Relaxed structures from a DFT study of interstitial H near the interface of nitrided SiO2 on 4H-SiC(11-20)

They can include metastable forms and reference structures, such as a clean host or a free molecule. Learned potentials proposed many of the starting structures, and made any amorphous part.

A periodic cell (C68H5N12O60Si107, charge +1), relaxed in r2SCAN:
252
Lattice="10.6618 0 0 0 10.0772 0 0.2082 1.0451 27.3764" pbc="T T T"
Si 2.637 0.168 0.617
C 2.721 2.123 0.576
Si 0.948 2.875 0.652
Si 9.963 5.387 0.72
Si 6.204 7.805 0.737
C 6.307 9.676 0.701
Si 8.016 0.395 0.75
Si 6.265 2.843 0.786
Si 4.588 5.271 0.777
Si 0.94 7.841 0.784
N 7.857 2.144 0.903
N 0.88 4.641 0.856
N 6.217 4.598 0.891
N 4.63 7.031 0.89
N 10.008 7.139 0.896
N 1.006 9.602 0.853
C 0.042 2.123 2.139
C 8.934 4.661 2.128
C 3.623 9.651 2.131
Si 0.079 0.235 2.184
Si 5.378 0.256 2.211
C 5.35 2.138 2.246
Si 3.585 2.738 2.216
Si 8.913 2.77 2.186
C 3.587 4.635 2.22
Si 1.825 5.267 2.215
Si 7.163 5.274 2.206
C 1.88 7.147 2.219
C 7.21 7.162 2.158
Si 3.652 7.746 2.212
Si 8.982 7.796 2.196
C 8.965 9.695 2.165
Si 2.722 0.213 3.723
Si 8.07 0.244 3.749
C 2.696 2.112 3.733
Si 0.921 2.747 3.735
Si 9.825 5.278 3.741
Si 6.299 7.794 3.747
C 0.941 9.682 3.745
C 6.288 9.685 3.733
C 8.065 2.146 3.753
Si 6.273 2.761 3.772
C 0.938 4.64 3.752
C 6.287 4.654 3.761
Si 4.497 5.268 3.771
C 4.52 7.169 3.765
C 9.834 7.179 3.753
Si 0.962 7.79 3.764
Si 0.063 0.235 5.294
Si 5.395 0.235 5.284
C 0.052 2.129 5.281
C 5.383 2.13 5.293
Si 3.602 2.746 5.287
Si 8.941 2.757 5.299
C 3.606 4.636 5.294
C 8.94 4.646 5.279
Si 1.829 5.269 5.296
Si 7.165 5.278 5.3
C 1.844 7.166 5.292
C 7.177 7.172 5.281
Si 3.622 7.792 5.299
Si 8.952 7.796 5.296
C 3.616 9.68 5.269
C 8.947 9.684 5.283
C 2.718 2.129 6.826
C 8.05 2.134 6.833
Si 0.942 2.753 6.828
Si 6.272 2.757 6.833
C 0.943 4.641 6.829
C 6.276 4.646 6.831
Si 4.498 5.273 6.835
Si 9.832 5.277 6.828
C 4.505 7.169 6.832
C 9.838 7.17 6.826
Si 0.952 7.793 6.831
Si 6.281 7.795 6.824
C 0.949 9.682 6.832
C 6.279 9.683 6.818
Si 2.724 10.313 6.825
Si 8.056 10.316 6.829
C 5.382 2.134 8.361
C 10.715 2.13 8.364
Si 3.606 2.756 8.374
Si 8.939 2.755 8.377
C 3.608 4.644 8.367
C 8.94 4.644 8.363
Si 1.832 5.274 8.369
Si 7.166 5.278 8.369
C 1.841 7.169 8.359
C 7.172 7.172 8.353
Si 3.616 7.795 8.373
Si 8.948 7.794 8.365
C 3.612 9.685 8.365
C 8.946 9.683 8.364
Si 5.389 10.317 8.359
Si 10.722 10.314 8.38
C 2.714 2.132 9.919
C 8.045 2.133 9.915
Si 0.934 2.751 9.911
Si 6.268 2.76 9.899
C 0.94 4.64 9.903
C 6.274 4.649 9.903
Si 4.5 5.278 9.905
Si 9.825 5.272 9.908
C 4.511 7.175 9.909
C 9.841 7.167 9.895
Si 0.957 7.792 9.899
Si 6.288 7.798 9.893
C 0.949 9.681 9.928
C 6.28 9.686 9.886
Si 2.725 10.313 9.917
Si 8.058 10.316 9.907
C 5.383 2.146 11.429
C 10.706 2.127 11.447
C 3.62 4.654 11.441
Si 1.834 5.265 11.436
Si 7.152 5.284 11.444
C 1.851 7.172 11.421
C 7.179 7.18 11.421
Si 8.966 7.797 11.432
C 8.942 9.689 11.447
Si 5.4 10.321 11.42
Si 8.922 2.744 11.469
Si 3.594 2.763 11.463
C 8.925 4.638 11.452
Si 3.631 7.797 11.456
C 3.613 9.694 11.462
Si 10.719 10.306 11.482
C 2.667 2.143 13.045
C 8.02 2.124 13.047
Si 0.892 2.72 13.017
Si 6.252 2.77 12.987
C 0.931 4.624 12.983
C 6.267 4.66 13.022
Si 4.482 5.288 13.004
Si 9.845 5.281 12.964
C 4.554 7.171 13.022
C 9.889 7.168 12.964
Si 0.996 7.786 12.979
Si 6.32 7.796 12.981
C 6.294 9.691 12.96
Si 2.707 10.335 13.012
Si 8.07 10.297 13.016
C 0.952 9.675 13.083
N 2.014 7.104 14.246
N 10.575 2.003 14.331
N 5.224 2.143 14.265
N 3.493 4.625 14.32
N 7.323 7.138 14.282
Si 1.883 5.369 14.417
Si 8.937 7.816 14.442
N 9.009 9.578 14.354
Si 5.348 10.457 14.377
Si 8.991 2.763 14.544
Si 3.642 2.873 14.475
Si 7.24 5.379 14.47
Si 3.589 7.82 14.484
C 3.652 9.685 14.49
C 8.997 4.667 14.553
Si 10.596 10.328 14.564
H 3.14 10.042 15.395
O 6.35 10.126 15.592
O 0.92 5.151 15.738
H 8.412 2.269 15.813
O 6.455 4.934 15.814
O 9.643 7.11 15.756
Si 9.98 5.499 15.916
O 4.18 7.317 15.916
O 3.14 2.521 16.006
O 0.433 9.895 16.086
O 4.148 4.683 17.143
Si 5.732 5.052 17.233
Si 6.395 10.017 17.17
Si 3.331 3.319 17.419
O 9.542 5.054 17.416
Si 4.637 7.597 17.434
O 5.138 9.12 17.636
O 7.774 9.33 17.597
Si 0.519 9.981 17.712
O 6.422 1.403 17.808
O 5.833 6.564 17.784
O 0.355 1.452 18.125
O 1.9 3.57 18.103
O 6.405 4.002 18.256
O 1.955 9.47 18.264
O 4.217 2.499 18.517
O 3.421 7.354 18.476
O 10.082 9.148 18.591
Si 5.825 2.57 18.718
Si 0.928 2.656 19.013
Si 9.876 5.024 18.989
Si 8.524 9.283 19.014
O 0.431 6.056 19.324
Si 2.745 8.542 19.329
O 10.324 3.547 19.471
O 7.888 8.028 19.816
O 8.62 5.489 19.919
O 8.249 10.582 19.962
O 3.939 9.354 20.062
O 6.296 2.349 20.239
O 1.778 2.121 20.286
O 1.777 7.956 20.497
Si 0.67 6.818 20.73
Si 8.438 6.863 20.768
Si 7.193 1.218 20.962
O 9.902 7.398 21.257
Si 4.539 9.793 21.484
O 6.12 10.186 21.502
Si 2.291 1.808 21.762
O 3.679 1.011 21.908
O 1.085 5.765 21.908
O 7.477 6.621 22.048
O 8.072 1.975 22.114
O 1.094 0.954 22.488
O 4.295 8.565 22.521
O 9.71 4.169 22.619
O 2.561 3.137 22.657
Si 8.388 3.282 23.013
O 7.058 4.219 23.03
Si 0.219 5.192 23.142
Si 6.846 5.803 23.297
O 5.31 6.298 23.564
Si 4.911 7.868 23.826
O 10.19 6.411 23.964
O 6.37 8.544 24.048
Si 1.015 10.809 24.079
Si 2.253 3.379 24.225
O 1.196 4.587 24.268
O 8.76 2.756 24.521
O 1.953 9.592 24.512
O 10.126 10.497 24.515
O 7.674 6.083 24.692
H 9.602 8.966 24.724
O 1.492 2.074 24.837
O 8.893 8.305 24.998
O 7.575 10.548 24.985
O 3.555 3.679 25.113
Si 9.124 6.6 25.123
O 4.017 8.215 25.14
Si 8.932 1.327 25.214
Si 7.33 8.992 25.21
Si 2.867 9.172 25.787
Si 4.035 3.971 26.632
O 9.546 6.158 26.588
O 6.973 8.391 26.632
O 3.399 10.496 26.614
O 9.175 1.294 26.789
O 5.595 3.461 26.826
H 0.413 3.62 26.789
O 4.114 5.603 26.837
O 1.867 8.376 26.779
H 5.965 11.08 27.198

A periodic cell (C68H5N12O60Si107, charge +1), relaxed in r2SCAN:
252
Lattice="10.6618 0 0 0 10.0772 0 0.2082 1.0451 27.3764" pbc="T T T"
Si 2.663 0.18 0.587
C 2.74 2.129 0.551
Si 0.966 2.851 0.627
Si 8.012 0.403 0.714
Si 9.957 5.274 0.674
Si 6.186 7.823 0.704
C 6.301 9.693 0.696
Si 6.272 2.852 0.771
N 0.89 4.628 0.846
Si 4.593 5.282 0.766
N 9.986 7.17 0.794
Si 1.027 7.872 0.765
N 1.022 9.611 0.841
N 7.863 2.151 0.893
N 6.22 4.607 0.886
N 4.621 7.037 0.898
C 0.05 2.121 2.125
C 8.94 4.66 2.118
C 7.2 7.171 2.143
C 3.623 9.656 2.121
C 8.965 9.707 2.149
Si 0.086 0.237 2.174
Si 5.38 0.265 2.199
C 5.356 2.146 2.236
Si 3.592 2.741 2.198
Si 8.916 2.759 2.174
C 3.591 4.639 2.211
Si 1.832 5.254 2.208
Si 7.161 5.279 2.194
C 1.862 7.139 2.212
Si 3.653 7.752 2.205
Si 8.935 7.835 2.232
Si 2.728 0.218 3.712
Si 8.068 0.253 3.741
C 2.702 2.115 3.719
C 8.069 2.151 3.743
Si 0.928 2.744 3.724
C 0.942 4.639 3.742
Si 9.832 5.269 3.729
C 9.842 7.175 3.713
Si 6.291 7.801 3.738
C 0.945 9.683 3.733
C 6.289 9.69 3.723
Si 6.274 2.765 3.761
C 6.292 4.66 3.751
Si 4.499 5.27 3.761
C 4.513 7.172 3.758
Si 0.965 7.797 3.758
Si 0.067 0.237 5.285
Si 5.398 0.239 5.275
C 0.057 2.13 5.269
C 5.388 2.133 5.281
Si 3.607 2.748 5.276
Si 8.946 2.758 5.29
C 3.611 4.638 5.283
C 8.945 4.649 5.264
Si 1.835 5.268 5.288
Si 7.168 5.28 5.29
C 1.845 7.166 5.278
C 7.179 7.175 5.265
Si 3.624 7.796 5.293
Si 8.951 7.799 5.281
C 3.619 9.683 5.258
C 8.951 9.685 5.267
C 2.723 2.13 6.814
C 8.056 2.135 6.82
Si 0.948 2.753 6.819
Si 6.277 2.759 6.824
C 0.948 4.642 6.817
C 6.281 4.648 6.819
Si 4.503 5.274 6.827
Si 9.838 5.276 6.817
C 4.509 7.17 6.821
C 9.842 7.171 6.804
Si 0.957 7.795 6.822
Si 6.285 7.798 6.815
C 0.953 9.683 6.819
C 6.284 9.685 6.806
Si 2.729 10.315 6.816
Si 8.061 10.317 6.82
C 5.388 2.135 8.349
C 8.946 4.644 8.349
C 1.846 7.17 8.345
C 7.178 7.172 8.339
C 10.722 2.13 8.352
Si 3.612 2.756 8.366
Si 8.945 2.755 8.367
C 3.614 4.645 8.356
Si 1.838 5.274 8.36
Si 7.172 5.279 8.36
Si 3.622 7.796 8.365
Si 8.953 7.795 8.352
C 3.617 9.686 8.353
C 8.952 9.684 8.351
Si 0.066 10.314 8.372
Si 5.395 10.318 8.35
C 2.721 2.132 9.907
C 8.052 2.133 9.903
Si 0.941 2.75 9.903
Si 6.275 2.76 9.89
C 0.947 4.64 9.89
C 6.282 4.649 9.891
Si 4.507 5.278 9.896
Si 9.832 5.272 9.897
C 4.518 7.175 9.897
C 9.847 7.167 9.878
Si 0.964 7.792 9.889
Si 6.294 7.798 9.883
C 0.956 9.681 9.915
C 6.287 9.686 9.874
Si 2.732 10.313 9.909
Si 8.064 10.316 9.898
C 5.391 2.145 11.417
C 10.714 2.126 11.435
C 8.933 4.638 11.438
C 3.628 4.654 11.429
Si 1.842 5.264 11.427
Si 7.16 5.283 11.435
C 1.858 7.171 11.407
C 7.187 7.179 11.408
Si 3.639 7.796 11.447
Si 8.974 7.796 11.421
C 3.621 9.693 11.45
C 8.95 9.688 11.435
Si 5.408 10.321 11.412
Si 8.93 2.743 11.46
Si 3.602 2.762 11.455
Si 10.727 10.305 11.474
C 9.897 7.167 12.949
C 6.303 9.689 12.947
C 2.676 2.142 13.034
C 8.029 2.123 13.034
Si 0.901 2.718 13.009
Si 6.261 2.768 12.977
C 0.94 4.622 12.97
C 6.275 4.658 13.009
Si 4.491 5.287 12.995
Si 9.853 5.28 12.954
C 4.562 7.17 13.009
Si 1.004 7.785 12.969
Si 6.328 7.795 12.972
Si 2.715 10.334 13.004
Si 8.079 10.295 13.008
C 0.961 9.674 13.071
N 2.023 7.102 14.231
N 10.584 2.001 14.319
N 5.234 2.139 14.251
N 3.501 4.622 14.307
N 7.333 7.135 14.268
N 9.02 9.576 14.342
Si 1.891 5.367 14.407
Si 8.945 7.814 14.433
Si 5.358 10.453 14.37
Si 9.001 2.762 14.535
Si 3.654 2.87 14.468
C 9.007 4.665 14.539
Si 7.25 5.376 14.461
Si 3.599 7.818 14.477
C 3.66 9.684 14.478
Si 10.609 10.325 14.56
H 3.15 10.039 15.384
O 6.362 10.114 15.578
O 0.927 5.149 15.723
O 9.654 7.106 15.741
H 8.419 2.266 15.801
O 6.468 4.923 15.8
Si 9.988 5.495 15.911
O 4.192 7.312 15.901
O 3.157 2.514 15.994
O 0.453 9.887 16.073
O 4.165 4.675 17.124
Si 5.748 5.042 17.225
Si 6.406 10.008 17.161
Si 3.347 3.313 17.412
O 9.545 5.045 17.401
Si 4.649 7.587 17.425
O 5.146 9.112 17.619
O 7.786 9.323 17.582
Si 0.541 9.963 17.707
O 6.426 1.401 17.78
O 5.852 6.558 17.762
O 0.389 1.436 18.113
O 1.908 3.568 18.075
O 6.421 3.992 18.245
O 1.969 9.436 18.259
O 4.232 2.497 18.509
O 3.435 7.329 18.46
O 10.094 9.131 18.566
Si 5.842 2.559 18.712
Si 0.949 2.65 18.998
Si 9.88 5.01 18.98
Si 8.54 9.269 19.002
O 0.438 6.037 19.306
Si 2.754 8.505 19.33
O 10.331 3.528 19.444
O 7.898 8.013 19.792
O 8.624 5.475 19.904
O 8.28 10.575 19.939
O 3.952 9.31 20.058
O 6.322 2.326 20.224
O 1.82 2.136 20.259
O 1.792 7.909 20.493
Si 0.67 6.784 20.726
Si 8.442 6.85 20.757
Si 7.221 1.195 20.953
O 9.907 7.384 21.234
Si 4.573 9.776 21.466
O 6.157 10.144 21.459
Si 2.356 1.823 21.73
O 3.747 1.027 21.851
O 1.057 5.709 21.889
O 7.474 6.609 22.026
O 8.076 1.944 22.12
O 1.174 0.97 22.461
O 4.325 8.579 22.532
O 2.645 3.161 22.609
O 9.697 4.112 22.64
O 7.018 4.197 22.947
Si 8.347 3.261 23.025
Si 0.201 5.15 23.143
Si 6.846 5.776 23.273
O 5.312 6.287 23.549
Si 4.963 7.867 23.822
O 10.196 6.362 23.967
O 6.43 8.495 24.048
Si 1.041 10.838 24.052
Si 2.323 3.387 24.174
O 1.215 4.544 24.242
O 1.942 9.586 24.504
O 10.161 10.682 24.455
O 8.62 2.774 24.562
O 7.694 5.981 24.659
O 1.656 2.055 24.813
O 7.579 10.508 24.998
O 3.612 3.737 25.073
Si 9.103 6.635 25.09
O 4.047 8.222 25.131
O 8.919 8.246 25.126
Si 8.915 1.318 25.178
Si 7.444 8.923 25.192
Si 2.887 9.177 25.74
Si 4.056 3.993 26.597
O 9.54 6.114 26.575
O 6.925 8.402 26.629
O 3.414 10.488 26.608
O 9.175 1.274 26.777
O 5.607 3.474 26.818
H 0.42 3.607 26.77
O 4.118 5.62 26.834
O 1.904 8.376 26.771
H 5.971 11.086 27.181
H 9.751 8.511 27.289

A periodic cell (C68H5N12O60Si107, charge +1), relaxed in r2SCAN:
252
Lattice="10.6618 0 0 0 10.0772 0 0.2082 1.0451 27.3764" pbc="T T T"
Si 2.639 0.168 0.592
C 2.725 2.13 0.553
Si 0.953 2.858 0.641
Si 8.014 0.406 0.724
Si 6.219 7.827 0.703
C 6.303 9.698 0.7
Si 6.267 2.855 0.782
N 0.889 4.638 0.849
Si 4.598 5.291 0.77
Si 10.008 5.382 0.827
Si 0.954 7.861 0.791
N 7.861 2.161 0.902
N 6.225 4.612 0.889
N 4.644 7.045 0.884
N 10.01 7.148 0.926
N 1.004 9.613 0.855
C 0.044 2.13 2.135
C 8.929 4.657 2.136
C 3.621 9.663 2.121
Si 0.078 0.242 2.184
Si 5.378 0.267 2.203
C 5.352 2.151 2.242
Si 3.587 2.745 2.203
Si 8.911 2.76 2.188
C 3.596 4.645 2.215
Si 1.846 5.278 2.222
Si 7.155 5.291 2.206
C 1.884 7.156 2.221
C 7.21 7.177 2.153
Si 3.663 7.759 2.201
Si 8.968 7.823 2.223
C 8.962 9.712 2.158
Si 2.724 0.222 3.715
Si 8.067 0.254 3.746
C 2.698 2.122 3.724
Si 0.925 2.753 3.732
C 0.942 4.649 3.748
Si 6.298 7.805 3.742
C 0.942 9.691 3.743
C 6.286 9.696 3.728
C 8.064 2.154 3.754
Si 6.271 2.77 3.769
C 6.29 4.664 3.759
Si 4.5 5.279 3.769
Si 9.832 5.289 3.76
C 4.52 7.179 3.76
C 9.837 7.188 3.759
Si 0.967 7.801 3.768
Si 0.063 0.243 5.292
Si 5.395 0.244 5.28
C 0.053 2.137 5.276
C 5.384 2.139 5.288
Si 3.603 2.754 5.282
Si 8.941 2.762 5.299
C 3.609 4.644 5.29
C 8.94 4.653 5.279
Si 1.834 5.277 5.297
Si 7.165 5.288 5.3
C 1.846 7.174 5.291
C 7.178 7.182 5.277
Si 3.624 7.802 5.295
Si 8.951 7.806 5.302
C 3.616 9.69 5.263
C 8.947 9.693 5.279
C 2.719 2.137 6.82
C 8.05 2.141 6.83
Si 0.943 2.76 6.826
Si 6.272 2.765 6.831
C 0.944 4.649 6.825
C 6.277 4.654 6.828
Si 4.499 5.281 6.834
Si 9.834 5.285 6.83
C 4.506 7.177 6.828
C 9.838 7.178 6.826
Si 0.953 7.801 6.832
Si 6.281 7.804 6.822
C 0.949 9.689 6.828
C 6.279 9.692 6.813
Si 2.724 10.32 6.821
Si 8.056 10.324 6.828
C 7.173 7.179 8.349
C 5.382 2.141 8.356
C 10.715 2.136 8.359
Si 3.606 2.763 8.371
Si 8.939 2.761 8.375
C 3.608 4.651 8.363
C 8.94 4.65 8.36
Si 1.833 5.282 8.368
Si 7.166 5.286 8.368
C 1.841 7.176 8.356
Si 3.616 7.803 8.371
Si 8.948 7.802 8.365
C 3.612 9.692 8.359
C 8.946 9.69 8.36
Si 5.389 10.324 8.356
Si 10.722 10.32 8.378
C 2.713 2.138 9.913
C 8.044 2.139 9.911
Si 0.934 2.757 9.909
Si 6.268 2.767 9.896
C 0.94 4.646 9.898
C 6.274 4.655 9.899
Si 4.5 5.285 9.903
Si 9.825 5.278 9.906
C 4.511 7.182 9.904
C 9.841 7.174 9.892
Si 0.957 7.798 9.898
Si 6.288 7.805 9.891
C 0.949 9.687 9.923
C 6.28 9.692 9.881
Si 2.724 10.32 9.913
Si 8.057 10.322 9.905
C 10.705 2.132 11.442
C 5.383 2.151 11.424
C 8.925 4.643 11.446
C 3.62 4.66 11.436
Si 1.834 5.271 11.434
Si 7.152 5.29 11.442
C 1.851 7.177 11.417
C 7.179 7.186 11.417
Si 8.966 7.803 11.431
C 8.941 9.694 11.443
Si 5.399 10.327 11.417
Si 8.921 2.749 11.467
Si 3.594 2.768 11.46
Si 3.631 7.802 11.453
C 3.612 9.699 11.456
Si 10.719 10.312 11.479
C 2.667 2.147 13.039
C 8.019 2.129 13.041
Si 0.891 2.725 13.013
Si 6.251 2.774 12.983
C 0.931 4.628 12.977
C 6.266 4.664 13.017
Si 4.481 5.293 13.001
Si 9.845 5.286 12.959
C 4.553 7.176 13.015
C 9.889 7.173 12.96
Si 0.996 7.791 12.977
Si 6.319 7.801 12.978
C 6.293 9.695 12.953
Si 2.706 10.34 13.008
Si 8.069 10.301 13.013
C 0.951 9.68 13.077
N 2.014 7.109 14.241
N 10.574 2.007 14.324
N 5.223 2.146 14.258
N 3.491 4.629 14.314
N 7.322 7.14 14.277
N 9.008 9.582 14.348
Si 1.881 5.373 14.414
Si 8.935 7.82 14.44
Si 5.346 10.46 14.373
Si 8.991 2.768 14.539
Si 3.642 2.876 14.471
C 8.996 4.67 14.542
Si 7.24 5.381 14.467
Si 3.59 7.824 14.482
C 3.65 9.689 14.484
Si 10.597 10.332 14.561
H 3.14 10.045 15.39
O 6.348 10.12 15.583
O 0.915 5.155 15.731
H 8.41 2.273 15.807
O 6.464 4.924 15.811
O 9.641 7.111 15.751
Si 9.975 5.499 15.911
O 4.188 7.316 15.905
O 3.139 2.521 15.997
O 0.436 9.894 16.076
O 4.154 4.679 17.128
Si 5.739 5.043 17.231
Si 6.395 10.014 17.163
Si 3.33 3.321 17.412
O 9.519 5.038 17.397
Si 4.642 7.588 17.428
O 5.143 9.111 17.63
O 7.782 9.339 17.58
Si 0.527 9.974 17.706
O 6.41 1.405 17.787
O 5.842 6.558 17.773
O 0.382 1.446 18.116
O 1.894 3.583 18.08
O 1.954 9.437 18.249
O 6.402 3.993 18.26
O 4.21 2.499 18.51
O 3.424 7.33 18.461
O 10.084 9.147 18.578
Si 5.818 2.559 18.717
Si 0.937 2.661 19.002
Si 9.854 5.01 18.973
Si 8.528 9.283 19.002
O 0.405 6.049 19.289
Si 2.736 8.508 19.321
O 10.316 3.536 19.449
O 7.89 8.018 19.783
O 8.598 5.474 19.902
O 3.925 9.327 20.047
O 8.254 10.578 19.951
O 6.285 2.316 20.233
O 1.806 2.15 20.265
O 1.77 7.91 20.484
Si 0.65 6.783 20.711
Si 8.422 6.854 20.746
Si 7.187 1.188 20.961
O 9.888 7.369 21.244
Si 4.539 9.774 21.462
O 6.128 10.129 21.467
Si 2.342 1.831 21.735
O 3.731 1.032 21.854
O 1.047 5.691 21.859
O 7.441 6.635 22.016
O 8.036 1.945 22.13
O 1.157 0.985 22.466
O 4.247 8.568 22.508
O 2.644 3.166 22.614
O 9.653 4.128 22.613
O 6.968 4.208 22.903
Si 8.303 3.277 23.009
Si 0.193 5.123 23.106
Si 6.784 5.781 23.231
O 5.269 6.307 23.536
Si 4.861 7.875 23.819
O 10.217 6.354 23.945
O 6.28 8.578 24.081
Si 0.997 10.858 24.057
Si 2.317 3.383 24.18
O 1.183 4.522 24.223
O 10.104 10.761 24.422
O 1.844 9.578 24.527
O 8.572 2.841 24.561
O 7.667 5.973 24.615
O 1.654 2.053 24.82
O 8.808 8.335 24.815
Si 9.032 6.752 24.891
O 7.513 10.596 24.985
O 3.595 3.758 25.08
O 3.925 8.18 25.116
Si 7.366 9.013 25.145
Si 8.869 1.381 25.176
Si 2.801 9.162 25.757
Si 4.046 3.998 26.609
O 9.479 6.614 26.56
O 7.027 8.441 26.621
O 3.371 10.469 26.605
O 9.15 1.317 26.763
O 5.599 3.481 26.825
H 0.394 3.641 26.781
O 4.117 5.626 26.84
H 9.446 7.599 26.799
O 1.841 8.362 26.793
H 5.971 11.093 27.187
